Relaxed surfaces of LiCsSn2 (Fd-3m)

Miller indices refer to the conventional cell with roughly a = 13.2 Å. A slab's termination, or an adsorbate's site, needn't be the most stable one. Unless it was free, the lattice is the bulk crystal's, which may come from another functional.

A (110) slab (12 Cs, 12 Li and 24 Sn atoms), relaxed in r2SCAN+rVV10:
48
Lattice="9.4381 0 0 0 13.3475 0 0 0 30.5371" pbc="T T F"
Cs 2.36 10.7 8.034
Li 2.36 3.489 8.171
Sn 2.36 0.868 8.825
Sn 7.079 12.384 8.755
Li 4.836 0.041 10.225
Li 9.321 0.041 10.225
Sn 0.832 2.869 10.419
Sn 3.887 2.869 10.419
Sn 5.602 10.411 10.354
Sn 8.556 10.411 10.354
Cs 4.776 6.636 10.918
Cs 9.381 6.636 10.918
Sn 2.36 0.717 11.772
Sn 7.079 12.564 11.826
Cs 7.079 3.128 12.737
Li 2.36 3.354 12.841
Li 7.079 9.914 12.806
Cs 2.36 10.078 12.814
Sn 2.36 6.021 13.802
Sn 7.079 7.221 13.805
Sn 0.864 3.892 15.269
Sn 3.855 3.892 15.269
Li 4.727 6.621 15.269
Li 9.43 6.621 15.269
Sn 5.595 9.354 15.269
Sn 8.562 9.354 15.269
Cs 4.779 13.262 15.269
Cs 9.378 13.262 15.269
Sn 2.36 6.021 16.735
Sn 7.079 7.221 16.732
Li 2.36 3.354 17.696
Li 7.079 9.914 17.732
Cs 2.36 10.078 17.723
Cs 7.079 3.128 17.8
Sn 7.079 12.564 18.711
Sn 2.36 0.717 18.765
Cs 4.776 6.636 19.62
Cs 9.381 6.636 19.62
Sn 0.832 2.869 20.118
Sn 3.887 2.869 20.118
Sn 5.602 10.411 20.184
Sn 8.556 10.411 20.184
Li 4.836 0.041 20.313
Li 9.321 0.041 20.313
Sn 2.36 0.868 21.712
Sn 7.079 12.384 21.782
Li 2.36 3.489 22.366
Cs 2.36 10.7 22.503

A (111) slab (8 Cs, 8 Li and 16 Sn atoms), relaxed in r2SCAN+rVV10 with the first 12 atoms held:
32
Lattice="9.4381 0 0 -4.719 8.1736 0 0 0 31.7923" pbc="T T F"
Sn 7.079 1.362 12.907
Sn 2.36 0.36 13.615
Sn -0.868 5.95 13.615
Sn 5.587 5.95 13.615
Cs 0 2.725 15.896
Cs 4.719 2.725 15.896
Li -2.36 6.811 15.896
Cs 2.36 6.811 15.896
Sn -2.36 5.089 18.177
Sn -3.851 7.673 18.177
Sn -0.868 7.673 18.177
Sn 2.36 4.087 18.886
Li 7.079 1.362 8.324
Sn -0.853 2.232 10.512
Sn 5.572 2.232 10.512
Sn 2.36 7.796 10.512
Sn -2.36 6.811 11.155
Cs 2.36 4.087 11.498
Li -2.36 4.1 12.033
Li -4.708 8.167 12.033
Li -0.011 8.167 12.033
Cs 7.079 1.362 19.636
Li 2.36 1.381 19.748
Li 0.016 5.44 19.748
Li 4.703 5.44 19.748
Sn -2.36 6.811 20.588
Sn 0.896 3.242 21.4
Sn 3.823 3.242 21.4
Sn 2.36 5.777 21.4
Cs -2.36 4.173 23.204
Cs -4.645 8.131 23.204
Cs -0.074 8.131 23.204

A (311) slab (12 Cs, 12 Li and 24 Sn atoms), relaxed in r2SCAN+rVV10 with the first 22 atoms held:
48
Lattice="9.4381 0 0 -4.719 15.6513 0 0 0 28.6152" pbc="T T F"
Sn -2.36 14.04 12.214
Li 0 0 12.295
Li 4.719 0 12.295
Li -2.36 7.826 12.295
Cs 2.36 7.826 12.295
Sn 7.079 1.611 12.376
Sn 2.36 1.088 13.487
Sn -0.868 9.698 13.857
Sn 5.587 9.698 13.857
Cs 0 4.269 14.308
Cs 4.719 4.269 14.308
Li -2.36 12.094 14.308
Cs 2.36 12.094 14.308
Sn -3.851 14.49 14.759
Sn -0.868 14.49 14.759
Sn 7.079 7.449 15.129
Sn 2.36 6.926 16.239
Li 2.36 0.711 16.32
Cs 7.079 0.711 16.32
Li 0 8.537 16.32
Li 4.719 8.537 16.32
Sn -2.36 10.148 16.401
Li 5.212 7.088 8.08
Sn 7.493 5.599 8.178
Sn -2.098 8.281 9.485
Sn 5.62 0.87 9.792
Sn 8.524 0.889 9.788
Cs 2.334 2.965 9.803
Li 7.053 3.435 10.088
Cs -0.186 11.772 10.201
Cs 4.986 11.617 10.328
Sn 5.631 5.992 10.637
Sn -0.823 5.959 10.809
Sn 2.373 14.449 11.264
Sn 2.375 9.599 17.64
Sn 3.884 2.377 18.039
Cs -0.11 12.783 17.977
Cs 4.975 12.879 18.031
Sn 0.875 2.357 18.165
Li 2.323 4.778 18.493
Cs 7.07 4.82 18.473
Sn 0.852 7.234 18.776
Sn 3.849 7.208 18.782
Sn 2.567 0.15 19.371
Cs -2.377 8.905 19.894
Li 2.361 8.909 20.353
Sn 2.701 2.868 20.642
Li 0.445 1.362 20.745

A (100) slab (8 Cs, 8 Li and 16 Sn atoms), relaxed in r2SCAN+rVV10:
32
Lattice="9.4381 0 0 0 9.4381 0 0 0 29.7275" pbc="T T F"
Li 7.079 0.762 7.511
Cs 2.36 0.871 8.445
Sn 5.599 8.458 9.043
Sn 8.558 8.458 9.043
Sn 7.079 1.475 10.197
Li 4.757 0.449 11.53
Li 9.4 0.449 11.53
Cs 0.178 5.292 11.49
Cs 4.541 5.292 11.49
Sn 7.079 8.244 11.536
Sn 2.36 8.456 12.141
Sn 2.36 1.988 12.191
Sn 0.864 0.453 14.272
Sn 3.855 0.453 14.272
Cs 7.079 2.735 14.317
Li 2.36 7.514 14.803
Li 2.36 2.795 14.924
Cs 7.079 7.454 15.411
Sn 0.864 5.172 15.455
Sn 3.855 5.172 15.455
Sn 2.36 6.707 17.537
Sn 2.36 3.737 17.587
Cs 0.178 0.573 18.238
Cs 4.541 0.573 18.238
Sn 7.079 3.525 18.192
Li 4.757 5.168 18.197
Li 9.4 5.168 18.197
Sn 7.079 6.194 19.53
Sn 5.599 3.739 20.684
Sn 8.558 3.739 20.684
Cs 2.36 5.59 21.282
Li 7.079 5.481 22.216

A (100) slab (12 Cs, 12 Li and 24 Sn atoms), relaxed in r2SCAN+rVV10:
48
Lattice="9.4381 0 0 0 9.4381 0 0 0 36.4012" pbc="T T F"
Li 7.079 0.766 7.474
Cs 2.36 0.801 8.416
Sn 5.596 8.391 8.924
Sn 8.561 8.391 8.924
Sn 7.079 1.358 10.193
Cs 0.162 5.095 11.439
Cs 4.557 5.095 11.439
Sn 7.079 8.057 11.385
Li 4.774 0.291 11.51
Li 9.383 0.291 11.51
Sn 2.36 8.282 12.074
Sn 2.36 1.81 12.19
Sn 0.868 0.242 14.245
Sn 3.851 0.242 14.245
Cs 7.079 2.579 14.561
Li 2.36 7.265 14.693
Li 2.36 2.556 14.978
Cs 7.079 7.275 15.142
Sn 0.865 4.938 15.458
Sn 3.854 4.938 15.458
Sn 2.36 6.581 17.444
Sn 2.36 3.6 17.669
Cs 0 0.41 18.201
Cs 4.719 0.41 18.201
Li 0 5.128 18.201
Li 4.719 5.128 18.201
Sn 7.079 3.6 18.733
Sn 7.079 6.581 18.957
Sn 5.585 4.938 20.943
Sn 8.573 4.938 20.943
Cs 2.36 7.275 21.259
Li 7.079 2.556 21.423
Li 7.079 7.265 21.708
Cs 2.36 2.579 21.84
Sn 5.587 0.242 22.156
Sn 8.57 0.242 22.156
Sn 7.079 1.81 24.211
Sn 7.079 8.282 24.328
Li 0.055 0.291 24.891
Li 4.664 0.291 24.891
Cs 4.881 5.095 24.962
Cs 9.276 5.095 24.962
Sn 2.36 8.057 25.016
Sn 2.36 1.358 26.208
Sn 0.877 8.391 27.478
Sn 3.842 8.391 27.478
Cs 7.079 0.801 27.985
Li 2.36 0.766 28.927

A (531) slab (20 Cs, 20 Li and 40 Sn atoms), relaxed in r2SCAN+rVV10 with the first 33 atoms held:
80
Lattice="16.3472 0 0 -2.7245 16.1186 0 0 0 29.5473" pbc="T T F"
Sn 3.727 3.393 12.586
Sn 13.623 8.702 12.702
Sn 1.863 10.351 12.793
Sn 6.31 4.703 13.299
Cs 1.362 0.23 13.461
Cs 9.536 0.23 13.461
Li 0 8.29 13.461
Cs 8.174 8.29 13.461
Sn 10.037 11.876 13.623
Sn 14.484 6.228 14.129
Sn 2.725 7.877 14.219
Sn 12.621 13.186 14.336
Li 5.449 2.303 14.589
Cs 13.623 2.303 14.589
Li 4.087 10.362 14.589
Li 12.26 10.362 14.589
Sn 11.9 7.538 14.842
Sn 5.449 12.847 14.958
Sn 10.037 14.496 15.049
Sn 14.484 8.848 15.555
Cs 1.362 4.375 15.717
Cs 9.536 4.375 15.717
Cs 0 12.434 15.717
Li 8.174 12.434 15.717
Sn 1.863 16.021 15.879
Sn 6.31 10.372 16.385
Sn 10.898 12.021 16.476
Sn 7.172 1.212 16.592
Cs 5.449 6.447 16.845
Li 13.623 6.447 16.845
Li 4.087 14.507 16.845
Li 12.26 14.507 16.845
Sn 3.727 11.683 17.098
Sn 13.714 0.351 8.13
Li -0.01 0.075 8.838
Cs 6.508 7.3 8.936
Sn 9.947 3.775 9.06
Sn 11.963 14.064 9.63
Sn 12.444 5.199 9.717
Li 12.359 2.24 9.898
Cs 11.205 9.959 10.12
Sn 9.406 15.402 10.284
Sn 5.375 4.238 10.404
Sn 9.884 6.293 10.609
Cs -0.192 4.622 10.725
Sn 14.682 0.67 11.04
Li 8.139 4.031 11.223
Cs -1.467 11.886 11.221
Sn 1.93 7.881 11.27
Cs 7.022 12.379 11.394
Sn 10.903 3.786 11.939
Sn 6.262 1.974 11.953
Sn 4.46 9.136 12.062
Li 4.095 6.215 12.222
Li 12.2 6.242 12.327
Li 11.035 14.367 12.314
Cs 2.858 14.304 12.547
Sn 4.555 2.484 17.351
Sn -0.025 0.773 17.542
Cs 1.257 8.519 17.628
Cs 9.7 8.605 17.697
Sn 6.284 13.017 17.842
Cs 10.945 0.411 18.088
Li 2.742 0.263 18.211
Sn 12.671 4.104 18.237
Cs 13.54 10.445 18.785
Sn -1.939 14.298 18.786
Sn 2.742 16.047 18.774
Sn 15.247 5.385 19.031
Li 5.412 10.612 19.041
Li 6.722 2.336 19.131
Li 14.856 2.469 19.479
Sn 11.8 15.655 19.53
Sn 12.546 6.675 19.618
Cs 9.429 12.735 19.867
Cs 2.347 3.984 20.333
Sn 0.782 0.716 20.383
Sn 13.232 4.17 21.089
Li 13.521 14.508 21.418
Li 14.578 6.485 21.515

A (331) slab (16 Cs, 16 Li and 32 Sn atoms), relaxed in r2SCAN+rVV10 with the first 30 atoms held:
64
Lattice="9.4381 0 0 4.719 20.5698 0 0 0 30.2212" pbc="T T F"
Li 2.36 4.872 12.845
Cs 7.079 4.872 12.845
Li 4.719 15.157 12.845
Li 9.438 15.157 12.845
Sn 5.587 12.506 13.47
Sn 8.57 12.506 13.47
Sn 11.798 16.096 14.156
Sn 2.36 2.42 14.314
Cs 4.719 8.661 14.376
Cs 9.438 8.661 14.376
Sn 7.079 14.902 14.438
Cs 7.079 18.946 14.376
Li 11.798 18.946 14.376
Sn 7.079 1.226 14.596
Sn 3.851 4.816 15.282
Sn 10.306 4.816 15.282
Li 4.719 2.165 15.907
Li 9.438 2.165 15.907
Li 7.079 12.45 15.907
Cs 11.798 12.45 15.907
Sn 10.306 20.084 16.532
Sn 13.289 20.084 16.532
Sn 2.36 3.105 17.218
Li 2.36 5.954 17.438
Cs 7.079 5.954 17.438
Sn 7.079 9.999 17.376
Cs 4.719 16.239 17.438
Cs 9.438 16.239 17.438
Sn 7.079 1.91 17.5
Sn 2.36 8.804 17.658
Cs 7.079 5.18 7.889
Sn 7.079 8.836 8.065
Li 2.36 3.708 8.185
Sn 2.36 6.444 8.303
Li 4.641 7.8 9.525
Li 9.516 7.8 9.525
Sn 5.578 10.505 9.891
Sn 8.579 10.505 9.891
Sn 3.877 4.716 10.3
Sn 10.28 4.716 10.3
Cs 11.798 12.046 10.927
Sn 7.079 8.148 11.045
Sn 7.079 13.292 10.998
Sn 11.798 15.753 11.112
Sn 2.36 7.099 11.186
Cs 4.698 1.028 11.569
Cs 9.459 1.028 11.569
Li 7.079 10.564 12.266
Sn 10.284 17.902 12.296
Sn 13.311 17.902 12.296
Sn 5.573 12.491 18.204
Sn 8.584 12.491 18.204
Cs 7.079 20.243 18.745
Li 4.759 9.889 19.035
Li 9.398 9.889 19.035
Li 11.798 20.133 19.017
Sn 3.873 7.102 19.588
Sn 10.284 7.102 19.588
Cs 4.688 3.357 20.195
Cs 9.469 3.357 20.195
Sn 7.079 11.208 20.286
Sn 2.36 9.551 20.551
Li 2.36 7.148 21.929
Cs 7.079 7.974 21.854

A (531) slab (20 Cs, 20 Li and 40 Sn atoms), relaxed in r2SCAN+rVV10 with the first 33 atoms held:
80
Lattice="16.3472 0 0 -2.7245 16.1186 0 0 0 29.5473" pbc="T T F"
Sn 3.727 3.393 12.586
Sn 13.623 8.702 12.702
Sn 1.863 10.351 12.793
Sn 6.31 4.703 13.299
Cs 1.362 0.23 13.461
Cs 9.536 0.23 13.461
Li 0 8.29 13.461
Cs 8.174 8.29 13.461
Sn 10.037 11.876 13.623
Sn 14.484 6.228 14.129
Sn 2.725 7.877 14.219
Sn 12.621 13.186 14.336
Li 5.449 2.303 14.589
Cs 13.623 2.303 14.589
Li 4.087 10.362 14.589
Li 12.26 10.362 14.589
Sn 11.9 7.538 14.842
Sn 5.449 12.847 14.958
Sn 10.037 14.496 15.049
Sn 14.484 8.848 15.555
Cs 1.362 4.375 15.717
Cs 9.536 4.375 15.717
Cs 0 12.434 15.717
Li 8.174 12.434 15.717
Sn 1.863 16.021 15.879
Sn 6.31 10.372 16.385
Sn 10.898 12.021 16.476
Sn 7.172 1.212 16.592
Cs 5.449 6.447 16.845
Li 13.623 6.447 16.845
Li 4.087 14.507 16.845
Li 12.26 14.507 16.845
Sn 3.727 11.683 17.098
Sn 13.484 0.207 8.076
Li 13.356 15.627 8.447
Sn 10.092 3.399 9.222
Sn 11.527 13.791 9.498
Cs 11.453 9.251 9.574
Sn 12.394 5.116 9.696
Li 12.678 2.227 10.028
Li 4.202 2.367 10.001
Sn 9.336 15.515 10.444
Sn 5.663 4.607 10.468
Cs -0.206 4.7 10.742
Sn 14.867 0.405 10.837
Sn 9.859 6.042 10.771
Cs 7.204 12.238 11.147
Cs -1.673 11.937 11.225
Sn 1.929 7.898 11.269
Li 8.289 3.775 11.358
Sn 6.249 1.987 11.905
Sn 4.453 9.156 12.047
Sn 11.028 3.637 12.054
Li 4.061 6.271 12.211
Li 11.041 14.31 12.295
Li 12.257 6.171 12.358
Cs 2.911 14.222 12.52
Sn 4.534 2.518 17.304
Sn 0.036 0.724 17.506
Cs 1.211 8.307 17.646
Cs 9.738 8.556 17.732
Sn 6.284 13.016 17.864
Cs 10.988 0.448 18.12
Sn 12.56 4.06 18.08
Li 2.774 0.354 18.195
Sn 5.514 0.092 18.762
Cs 13.494 10.346 18.822
Sn 15.149 5.342 18.941
Sn -1.864 14.296 18.867
Li 6.723 2.531 19.045
Li 5.445 10.569 19.049
Li 14.734 2.498 19.203
Sn 12.551 6.618 19.607
Sn 11.893 15.679 19.563
Cs 9.466 12.764 19.863
Cs 1.737 13.083 20.188
Sn 0.88 0.869 20.304
Sn 13.197 4.169 20.964
Li 13.608 14.701 21.488
Cs 0.449 4.176 22.137

A (531) slab (20 Cs, 20 Li and 40 Sn atoms), relaxed in r2SCAN+rVV10 with the first 33 atoms held:
80
Lattice="16.3472 0 0 -2.7245 16.1186 0 0 0 29.5473" pbc="T T F"
Sn 3.727 3.393 12.586
Sn 13.623 8.702 12.702
Sn 1.863 10.351 12.793
Sn 6.31 4.703 13.299
Cs 1.362 0.23 13.461
Cs 9.536 0.23 13.461
Li 0 8.29 13.461
Cs 8.174 8.29 13.461
Sn 10.037 11.876 13.623
Sn 14.484 6.228 14.129
Sn 2.725 7.877 14.219
Sn 12.621 13.186 14.336
Li 5.449 2.303 14.589
Cs 13.623 2.303 14.589
Li 4.087 10.362 14.589
Li 12.26 10.362 14.589
Sn 11.9 7.538 14.842
Sn 5.449 12.847 14.958
Sn 10.037 14.496 15.049
Sn 14.484 8.848 15.555
Cs 1.362 4.375 15.717
Cs 9.536 4.375 15.717
Cs 0 12.434 15.717
Li 8.174 12.434 15.717
Sn 1.863 16.021 15.879
Sn 6.31 10.372 16.385
Sn 10.898 12.021 16.476
Sn 7.172 1.212 16.592
Cs 5.449 6.447 16.845
Li 13.623 6.447 16.845
Li 4.087 14.507 16.845
Li 12.26 14.507 16.845
Sn 3.727 11.683 17.098
Sn 13.489 0.199 8.072
Li 13.368 15.657 8.459
Sn 10.09 3.433 9.204
Sn 11.556 13.797 9.499
Sn 12.408 5.117 9.703
Cs 11.377 9.343 9.656
Li 12.653 2.219 10.018
Li 4.204 2.365 10.001
Sn 9.338 15.498 10.433
Sn 5.657 4.609 10.467
Cs -0.2 4.691 10.747
Sn 14.857 0.412 10.844
Sn 9.86 6.052 10.765
Cs -1.654 11.932 11.222
Cs 7.171 12.244 11.177
Li 8.287 3.787 11.345
Sn 1.927 7.901 11.267
Sn 6.253 1.991 11.903
Sn 4.454 9.15 12.049
Sn 11.024 3.651 12.052
Li 4.057 6.269 12.212
Li 11.043 14.306 12.293
Li 12.255 6.182 12.353
Cs 2.907 14.227 12.525
Sn 4.532 2.517 17.304
Sn 0.038 0.721 17.507
Cs 1.217 8.317 17.647
Cs 9.737 8.558 17.733
Sn 6.284 13.014 17.864
Cs 10.991 0.447 18.124
Sn 12.567 4.06 18.083
Li 2.774 0.35 18.197
Sn 5.514 0.092 18.762
Cs 13.496 10.342 18.826
Sn 15.153 5.347 18.938
Sn -1.864 14.287 18.859
Li 6.722 2.533 19.044
Li 5.443 10.565 19.052
Li 14.732 2.495 19.212
Sn 12.549 6.618 19.606
Sn 11.892 15.674 19.561
Cs 9.464 12.76 19.866
Cs 1.74 13.083 20.195
Sn 0.881 0.852 20.306
Sn 13.207 4.18 20.969
Li 13.602 14.682 21.484
Cs 0.479 4.166 22.122

A (210) slab (16 Cs, 16 Li and 32 Sn atoms), relaxed in r2SCAN+rVV10 with the first 31 atoms held:
64
Lattice="13.3475 0 0 -6.6737 14.9229 0 0 0 30.4796" pbc="T T F"
Sn 6.06 8.679 12.513
Sn -0.614 13.705 12.667
Sn 9.397 2.316 13.061
Cs 0 1.492 13.336
Li 6.674 1.492 13.336
Cs -3.337 8.954 13.336
Li 3.337 8.954 13.336
Sn 3.951 0.669 13.61
Sn 7.287 4.202 14.005
Sn 0.614 9.228 14.159
Sn -2.723 12.762 14.554
Cs 3.337 4.477 14.828
Li 10.011 4.477 14.828
Li 0 11.938 14.828
Cs 6.674 11.938 14.828
Sn 2.723 11.115 15.103
Sn -0.614 14.648 15.497
Sn -0.614 4.751 15.651
Sn 2.723 8.285 16.046
Li 3.337 0 16.32
Cs 10.011 0 16.32
Li 0 7.461 16.32
Cs 6.674 7.461 16.32
Sn -2.723 6.638 16.595
Sn 0.614 10.172 16.989
Sn 0.614 0.274 17.144
Sn 10.624 3.808 17.538
Li 0 2.985 17.813
Cs 6.674 2.985 17.813
Cs -3.337 10.446 17.813
Li 3.337 10.446 17.813
Sn 6.725 12.866 8.186
Li 3.633 7.545 8.835
Cs -1.072 13.582 8.876
Li 12.619 0.333 9.254
Sn -4.679 14.81 9.383
Sn 6.178 7.778 9.737
Sn -4.399 11.887 9.76
Li 6.402 10.667 10.113
Cs 3.979 2.998 10.365
Sn 3.865 9.566 10.674
Sn 7.563 3.261 11.084
Sn 6.8 13.352 11.205
Sn 3.975 6.73 11.575
Cs 2.999 13.173 11.709
Li 6.771 5.928 11.81
Cs -0.017 6.311 11.897
Li -3.71 13.559 11.919
Sn 9.522 5.126 12.149
Sn 2.82 2.183 17.961
Sn -0.633 5.707 18.547
Sn 6.122 10.696 18.506
Cs -0.014 13.32 18.93
Sn -3.793 14.344 19.013
Cs 3.02 5.77 19.194
Li 10.089 5.98 19.229
Li 6.853 13.429 19.453
Sn 4.06 12.275 19.942
Sn 0.994 1.349 20.038
Sn 4.484 9.278 20.443
Cs 0.668 8.882 20.466
Cs 10.856 1.236 20.702
Sn 6.634 11.185 21.316
Li 4.205 11.135 22.5

A (211) slab (16 Cs, 16 Li and 32 Sn atoms), relaxed in r2SCAN+rVV10 with the first 29 atoms held:
64
Lattice="9.4381 0 0 0 23.1185 0 0 0 29.0006" pbc="T T F"
Sn 2.36 0.864 12.637
Cs 2.36 7.706 12.637
Li 7.079 7.706 12.637
Sn 2.36 14.549 12.637
Li 2.36 19.265 12.637
Cs 7.079 19.265 12.637
Sn 0.868 21.546 13.498
Sn 3.851 21.546 13.498
Sn 7.079 13.84 13.639
Cs 0 3.853 13.999
Cs 4.719 3.853 13.999
Li 0 15.412 13.999
Li 4.719 15.412 13.999
Sn 2.36 16.985 14.359
Sn 5.587 9.278 14.5
Sn 8.57 9.278 14.5
Li 2.36 0 15.362
Cs 7.079 0 15.362
Sn 7.079 6.842 15.362
Cs 2.36 11.559 15.362
Li 7.079 11.559 15.362
Sn 7.079 16.276 15.362
Sn 5.587 13.84 16.223
Sn 8.57 13.84 16.223
Sn 2.36 6.134 16.364
Li 0 7.706 16.724
Li 4.719 7.706 16.724
Cs 0 19.265 16.724
Cs 4.719 19.265 16.724
Sn 7.426 6.25 8.147
Li 5.131 7.696 8.274
Sn 5.606 1.469 9.126
Sn 8.52 1.465 9.11
Cs 2.332 3.409 9.347
Sn 7.252 8.715 9.845
Li 7.058 3.895 9.876
Cs 7.075 15.899 10.146
Sn 7.071 22.205 10.052
Sn 5.6 6.284 10.659
Sn 8.609 6.267 10.771
Sn 2.361 21.549 10.868
Li 9.421 0.004 11.344
Li 4.734 0.002 11.355
Cs 4.95 11.493 11.461
Cs 9.328 11.568 11.501
Sn 0.915 16.942 11.718
Sn 3.803 16.946 11.72
Sn 7.075 1.601 11.772
Sn 7.077 9.234 17.071
Sn 3.864 1.389 17.348
Sn 0.859 1.412 17.425
Cs 2.359 15.428 17.746
Sn 2.357 8.567 18.131
Li 7.084 15.343 18.116
Sn 2.466 22.088 18.222
Li 2.339 3.705 18.272
Cs 7.055 3.945 18.509
Sn 0.831 6.095 18.898
Sn 3.867 6.091 18.908
Cs 4.869 11.247 19.164
Cs 9.287 11.251 19.161
Li 0.35 23.088 19.782
Sn 2.655 1.39 19.985
Li 2.345 7.405 20.748

A (211) slab (16 Cs, 16 Li and 32 Sn atoms), relaxed in r2SCAN+rVV10 with the first 29 atoms held:
64
Lattice="9.4381 0 0 0 23.1185 0 0 0 29.0006" pbc="T T F"
Sn 2.36 0.864 12.637
Cs 2.36 7.706 12.637
Li 7.079 7.706 12.637
Sn 2.36 14.549 12.637
Li 2.36 19.265 12.637
Cs 7.079 19.265 12.637
Sn 0.868 21.546 13.498
Sn 3.851 21.546 13.498
Sn 7.079 13.84 13.639
Cs 0 3.853 13.999
Cs 4.719 3.853 13.999
Li 0 15.412 13.999
Li 4.719 15.412 13.999
Sn 2.36 16.985 14.359
Sn 5.587 9.278 14.5
Sn 8.57 9.278 14.5
Li 2.36 0 15.362
Cs 7.079 0 15.362
Sn 7.079 6.842 15.362
Cs 2.36 11.559 15.362
Li 7.079 11.559 15.362
Sn 7.079 16.276 15.362
Sn 5.587 13.84 16.223
Sn 8.57 13.84 16.223
Sn 2.36 6.134 16.364
Li 0 7.706 16.724
Li 4.719 7.706 16.724
Cs 0 19.265 16.724
Cs 4.719 19.265 16.724
Sn 7.369 6.246 8.14
Li 5.094 7.72 8.283
Sn 5.663 1.407 9.004
Sn 8.538 1.564 9.154
Cs 2.403 3.408 9.329
Sn 7.232 8.717 9.837
Li 6.97 3.901 9.881
Cs 7.076 15.889 10.141
Sn 7.05 22.219 10.086
Sn 5.567 6.3 10.666
Sn 8.578 6.261 10.754
Sn 2.327 21.554 10.87
Li 4.694 0.046 11.307
Li 9.422 0.008 11.34
Cs 4.942 11.497 11.462
Cs 9.32 11.565 11.494
Sn 0.916 16.94 11.714
Sn 3.804 16.944 11.721
Sn 7.093 1.597 11.764
Sn 7.078 9.231 17.072
Sn 3.867 1.39 17.341
Sn 0.863 1.409 17.432
Cs 2.36 15.426 17.742
Sn 2.355 8.569 18.126
Li 7.083 15.341 18.115
Sn 2.47 22.088 18.222
Li 2.342 3.706 18.286
Cs 7.053 3.95 18.513
Sn 0.83 6.099 18.898
Sn 3.866 6.099 18.91
Cs 4.871 11.245 19.166
Cs 9.285 11.252 19.162
Li 0.366 23.093 19.794
Sn 2.68 1.384 19.987
Li 2.343 7.413 20.747

A (210) slab (16 Cs, 16 Li and 32 Sn atoms), relaxed in r2SCAN+rVV10 with the first 31 atoms held:
64
Lattice="13.3475 0 0 -6.6737 14.9229 0 0 0 30.4796" pbc="T T F"
Sn 6.06 8.679 12.513
Sn -0.614 13.705 12.667
Sn 9.397 2.316 13.061
Cs 0 1.492 13.336
Li 6.674 1.492 13.336
Cs -3.337 8.954 13.336
Li 3.337 8.954 13.336
Sn 3.951 0.669 13.61
Sn 7.287 4.202 14.005
Sn 0.614 9.228 14.159
Sn -2.723 12.762 14.554
Cs 3.337 4.477 14.828
Li 10.011 4.477 14.828
Li 0 11.938 14.828
Cs 6.674 11.938 14.828
Sn 2.723 11.115 15.103
Sn -0.614 14.648 15.497
Sn -0.614 4.751 15.651
Sn 2.723 8.285 16.046
Li 3.337 0 16.32
Cs 10.011 0 16.32
Li 0 7.461 16.32
Cs 6.674 7.461 16.32
Sn -2.723 6.638 16.595
Sn 0.614 10.172 16.989
Sn 0.614 0.274 17.144
Sn 10.624 3.808 17.538
Li 0 2.985 17.813
Cs 6.674 2.985 17.813
Cs -3.337 10.446 17.813
Li 3.337 10.446 17.813
Sn 7.759 11.639 7.908
Li -5.993 14.324 8.013
Cs 9.295 7.44 8.764
Sn -3.446 13.504 8.821
Li 3.276 7.482 9.034
Sn 5.875 7.72 9.703
Cs 4.227 2.091 10.034
Li 6.488 10.524 10.194
Sn -3.977 11.04 10.243
Cs -0.094 10.843 10.473
Sn 7.373 13.22 10.577
Sn 3.819 9.621 10.694
Sn 7.55 3.262 11.077
Sn 3.88 6.732 11.675
Cs 3.232 13.449 11.712
Li 6.667 5.872 11.79
Li -3.371 13.401 11.794
Sn 9.502 5.14 12.14
Cs -0.006 6.117 12.21
Sn 2.777 2.104 18.078
Sn 6.132 10.602 18.245
Sn -0.593 5.691 18.494
Cs -0.184 13.327 19.02
Sn -3.926 14.257 19.06
Li 10.102 5.993 19.258
Li 6.735 13.205 19.589
Sn 5.08 8.451 19.909
Sn 0.684 1.191 20.001
Cs 1.201 8.65 20.319
Sn 4.307 11.399 20.404
Cs 2.486 4.682 20.664
Sn 7.181 10.426 20.921
Li 5.081 9.654 22.44

A (110) slab (12 Cs, 12 Li and 24 Sn atoms), relaxed in r2SCAN+rVV10 with the first 16 atoms held:
48
Lattice="9.4381 0 0 0 13.3475 0 0 0 29.6693" pbc="T T F"
Li 2.36 3.337 12.909
Cs 7.079 3.337 12.909
Cs 2.36 10.011 12.909
Li 7.079 10.011 12.909
Sn 2.36 6.06 13.777
Sn 7.079 7.287 13.777
Cs 0 0 15.269
Cs 4.719 0 15.269
Sn 0.868 3.951 15.269
Sn 3.851 3.951 15.269
Li 0 6.674 15.269
Li 4.719 6.674 15.269
Sn 5.587 9.397 15.269
Sn 8.57 9.397 15.269
Sn 2.36 6.06 16.76
Sn 7.079 7.287 16.76
Cs 7.079 2.699 7.968
Cs 2.36 10.648 7.968
Li 2.36 3.864 8.237
Li 7.079 9.484 8.237
Sn 2.36 1.029 8.641
Sn 7.079 12.318 8.641
Li 0 0 10.087
Li 4.719 0 10.087
Sn 0.851 2.881 10.43
Sn 3.868 2.881 10.43
Sn 5.57 10.466 10.43
Sn 8.587 10.466 10.43
Cs 0 6.674 10.887
Cs 4.719 6.674 10.887
Sn 2.36 0.649 11.642
Sn 7.079 12.698 11.642
Li 2.36 3.388 17.674
Li 7.079 9.959 17.674
Cs 7.079 3.146 17.947
Cs 2.36 10.201 17.947
Sn 2.36 0.71 18.389
Sn 7.079 12.637 18.389
Cs 0 6.674 19.821
Cs 4.719 6.674 19.821
Li 0 0 19.897
Li 4.719 0 19.897
Sn 0.889 2.752 20.06
Sn 3.83 2.752 20.06
Sn 5.608 10.596 20.06
Sn 8.549 10.596 20.06
Sn 2.36 0.587 21.442
Sn 7.079 12.76 21.442
